Relaxed structures from a DFT study of CH3CO adsorbed on Mo(321)

They can include metastable forms and reference structures, such as a clean host or a free molecule. Learned potentials proposed many of the starting structures, and made any amorphous part.

A slab (C2H3Mo66O), relaxed in rev-vdW-DF2 with the first 30 atoms held:
72
Lattice="9.9571 0 0 -1.9914 11.1768 0 0 0 25" pbc="T T F"
Mo 0 0 6
Mo 7.966 1.863 6
Mo 5.974 3.726 6
Mo 3.983 5.588 6
Mo 1.991 7.451 6
Mo 0 9.314 6
Mo 2.987 0.532 6.841
Mo 0.996 2.395 6.841
Mo 8.961 4.258 6.841
Mo 6.97 6.121 6.841
Mo 4.978 7.983 6.841
Mo 2.987 9.846 6.841
Mo 5.974 1.065 7.683
Mo 3.983 2.927 7.683
Mo 1.991 4.79 7.683
Mo 0 6.653 7.683
Mo 7.966 8.516 7.683
Mo 5.974 10.379 7.683
Mo 8.961 1.597 8.525
Mo 6.97 3.46 8.525
Mo 4.978 5.322 8.525
Mo 2.987 7.185 8.525
Mo 0.996 9.048 8.525
Mo -0.996 10.911 8.525
Mo 3.983 0.266 9.366
Mo 1.991 2.129 9.366
Mo 0 3.992 9.366
Mo 7.966 5.854 9.366
Mo 5.974 7.717 9.366
Mo 3.983 9.58 9.366
Mo 6.993 0.797 10.216
Mo 4.999 2.658 10.213
Mo 3 4.517 10.213
Mo 1.012 6.377 10.219
Mo -0.977 8.233 10.226
Mo 6.99 10.108 10.213
Mo 5.996 5.032 11.024
Mo 0.037 1.311 11.074
Mo 8.002 3.178 11.076
Mo 4.018 6.898 11.07
Mo 2.03 8.756 11.067
Mo 0.034 10.616 11.07
Mo 3.029 1.841 11.909
Mo 1.044 3.701 11.892
Mo -0.969 5.577 11.93
Mo 6.976 7.433 11.892
Mo 5.02 9.308 11.901
Mo 3.024 11.154 11.898
Mo 7.99 0.523 12.774
Mo 6.004 2.391 12.761
Mo 4.028 4.254 12.758
Mo 2.032 6.1 12.772
Mo 0.006 7.962 12.785
Mo 7.997 9.812 12.775
Mo 0.973 1.095 13.486
Mo 8.968 2.943 13.51
Mo 6.944 4.813 13.54
Mo 4.971 6.699 13.463
Mo 2.952 8.562 13.484
Mo 0.967 10.381 13.476
Mo 3.977 1.562 14.208
Mo 1.967 3.459 14.233
Mo 5.993 9.028 14.238
Mo 3.952 10.897 14.217
Mo 0.032 5.221 14.265
Mo 7.904 7.254 14.326
C 7.823 5.077 15.44
O 8.782 6.008 15.821
H 6.442 3.652 16.308
C 7.208 4.372 16.623
H 7.988 3.836 17.191
H 6.746 5.119 17.292

A slab (C2H3Mo66O), relaxed in rev-vdW-DF2 with the first 30 atoms held:
72
Lattice="9.9571 0 0 -1.9914 11.1768 0 0 0 25" pbc="T T F"
Mo 0 0 6
Mo 7.966 1.863 6
Mo 5.974 3.726 6
Mo 3.983 5.588 6
Mo 1.991 7.451 6
Mo 0 9.314 6
Mo 2.987 0.532 6.841
Mo 0.996 2.395 6.841
Mo 8.961 4.258 6.841
Mo 6.97 6.121 6.841
Mo 4.978 7.983 6.841
Mo 2.987 9.846 6.841
Mo 5.974 1.065 7.683
Mo 3.983 2.927 7.683
Mo 1.991 4.79 7.683
Mo 0 6.653 7.683
Mo 7.966 8.516 7.683
Mo 5.974 10.379 7.683
Mo 8.961 1.597 8.525
Mo 6.97 3.46 8.525
Mo 4.978 5.322 8.525
Mo 2.987 7.185 8.525
Mo 0.996 9.048 8.525
Mo -0.996 10.911 8.525
Mo 3.983 0.266 9.366
Mo 1.991 2.129 9.366
Mo 0 3.992 9.366
Mo 7.966 5.854 9.366
Mo 5.974 7.717 9.366
Mo 3.983 9.58 9.366
Mo 6.99 0.791 10.216
Mo 5 2.647 10.226
Mo 3.009 4.518 10.214
Mo 1.018 6.38 10.214
Mo -0.975 8.247 10.216
Mo 6.989 10.1 10.212
Mo 0.038 1.301 11.069
Mo 8.001 3.174 11.069
Mo 6.009 5.027 11.07
Mo 4.018 6.902 11.068
Mo 2.034 8.759 11.08
Mo 0.032 10.623 11.064
Mo 3.011 1.839 11.903
Mo 1.039 3.709 11.902
Mo -0.96 5.561 11.898
Mo 7.009 7.421 11.905
Mo 5.025 9.298 11.907
Mo 3.029 11.155 11.931
Mo 8.026 0.533 12.762
Mo 5.987 2.37 12.79
Mo 4.01 4.245 12.772
Mo 2.01 6.118 12.771
Mo 0.022 7.972 12.752
Mo 7.996 9.83 12.771
Mo 0.971 1.099 13.477
Mo 8.928 2.963 13.489
Mo 6.932 4.791 13.489
Mo 4.963 6.685 13.477
Mo 0.923 10.354 13.525
Mo 2.971 8.54 13.565
Mo 3.9 1.63 14.238
Mo 2.001 3.44 14.234
Mo -0.035 5.295 14.21
Mo 7.96 7.143 14.209
Mo 5.977 9.047 14.222
Mo 4.033 10.849 14.249
C 2.296 9.681 15.286
O 2.218 11.078 15.479
H 2.178 7.852 16.415
C 2.051 8.934 16.568
H 1.021 9.115 16.923
H 2.754 9.268 17.351

A slab (C2H3Mo66O), relaxed in rev-vdW-DF2 with the first 30 atoms held:
72
Lattice="9.9571 0 0 -1.9914 11.1768 0 0 0 25" pbc="T T F"
Mo 0 0 6
Mo 7.966 1.863 6
Mo 5.974 3.726 6
Mo 3.983 5.588 6
Mo 1.991 7.451 6
Mo 0 9.314 6
Mo 2.987 0.532 6.841
Mo 0.996 2.395 6.841
Mo 8.961 4.258 6.841
Mo 6.97 6.121 6.841
Mo 4.978 7.983 6.841
Mo 2.987 9.846 6.841
Mo 5.974 1.065 7.683
Mo 3.983 2.927 7.683
Mo 1.991 4.79 7.683
Mo 0 6.653 7.683
Mo 7.966 8.516 7.683
Mo 5.974 10.379 7.683
Mo 8.961 1.597 8.525
Mo 6.97 3.46 8.525
Mo 4.978 5.322 8.525
Mo 2.987 7.185 8.525
Mo 0.996 9.048 8.525
Mo -0.996 10.911 8.525
Mo 3.983 0.266 9.366
Mo 1.991 2.129 9.366
Mo 0 3.992 9.366
Mo 7.966 5.854 9.366
Mo 5.974 7.717 9.366
Mo 3.983 9.58 9.366
Mo 6.992 0.792 10.213
Mo 4.984 2.661 10.22
Mo 3.005 4.511 10.19
Mo 1.022 6.388 10.223
Mo -0.972 8.239 10.216
Mo 6.99 10.111 10.213
Mo 0.045 1.31 11.07
Mo 8.005 3.162 11.055
Mo 6.014 5.028 11.069
Mo 4.024 6.872 11.08
Mo 2.027 8.758 11.063
Mo 0.046 10.623 11.071
Mo 3.014 1.862 11.94
Mo 1.028 3.727 11.888
Mo -0.974 5.568 11.905
Mo 7.003 7.439 11.905
Mo 5.012 9.288 11.902
Mo 3.022 11.151 11.896
Mo 1.99 6.097 12.747
Mo 7.986 0.519 12.774
Mo 6.01 2.348 12.765
Mo 0.004 7.971 12.774
Mo 7.995 9.844 12.759
Mo 4.021 4.251 12.858
Mo 0.962 1.074 13.484
Mo 8.949 2.948 13.48
Mo 6.982 4.806 13.453
Mo 4.95 6.69 13.506
Mo 2.942 8.552 13.472
Mo 0.987 10.394 13.488
Mo -0.021 5.296 14.245
Mo 7.941 7.176 14.223
Mo 5.96 9.032 14.212
Mo 3.962 10.885 14.235
Mo 4.021 1.559 14.258
Mo 1.836 3.465 14.34
C 3.81 4.312 14.992
O 3.567 3.087 15.608
H 4.064 6.406 15.606
C 4.02 5.375 16.036
H 4.955 5.189 16.591
H 3.187 5.4 16.763
